Tetragonal RbZnScN2 from first principles

This crystal was built from RbMgScN2 (P-4m2; itself a randomly generated crystal) by replacing Mg by Zn.

How was it computed?
We optimised the atoms and lattice with plane-wave PBE in VASP, keeping the symmetry. We then ran G0W0@PBE (VASP) on the result. For comparison we relaxed it with the machine-learned potential MACE-MPA-0.

Computing times, on virtual CPUs of a shared server
Method | k-points | One run
PBE (VASP) | 6×6×4 | not given
r2SCAN (GPAW) | 6×6×4 | 4.3 min on 2 CPUs
B3LYP (Quantum ESPRESSO) | 3×3×2 | not given
G0W0@PBE (VASP) | 3×3×2 | not given
MACE-MPA-0 | n/a | under 1 s on 1 CPU
One run is the wall time to compute the 5-atom cell from scratch, at fixed geometry with those k-points, plus any analysis of its bands, orbitals and charges, which differs between methods.

The G0W0@PBE k-mesh misses a band edge, which was reached by a step of 0.32 eV along the PBE bands.

Where are the atoms?
The crystal is tetragonal (P-4m2). Its primitive cell in JSON:
{"lattice_angstrom": [[3.8434, 0.0, 0.0], [0.0, 3.8434, 0.0], [0.0, 0.0, 6.5898]], "species": ["N", "N", "Zn", "Sc", "Rb"], "fractional": [[0.0, 0.5, 0.1407], [0.5, 0.0, 0.8593], [0.0, 0.0, 0.0], [0.5, 0.5, 0.0], [0.0, 0.0, 0.5]]}

What does the calculation predict?
Property | Method and value
Band gap (eV) | PBE gives 0.77, G0W0@PBE gives 1.47
Formation energy (eV/atom) | PBE gives −0.600, MACE-MPA-0 gives −0.610
Volume per atom (Å³) | PBE gives 19.47, MACE-MPA-0 gives 19.53
Mean static permittivity | PBE gives 11.1
Bulk modulus (GPa) | PBE gives 52, MACE-MPA-0 gives 49
Harmonic-mean electron mass (m_e) | PBE gives 0.282

In PBE the gap is indirect; the valence edge is mainly N p; the conduction edge is mainly N s and Zn s. The hybrid B3LYP in the program Quantum ESPRESSO disagrees on the band gap, giving 2.10 eV.

What is known of its stability?
At 0 K, PBE finds no imaginary vibration at the zone centre.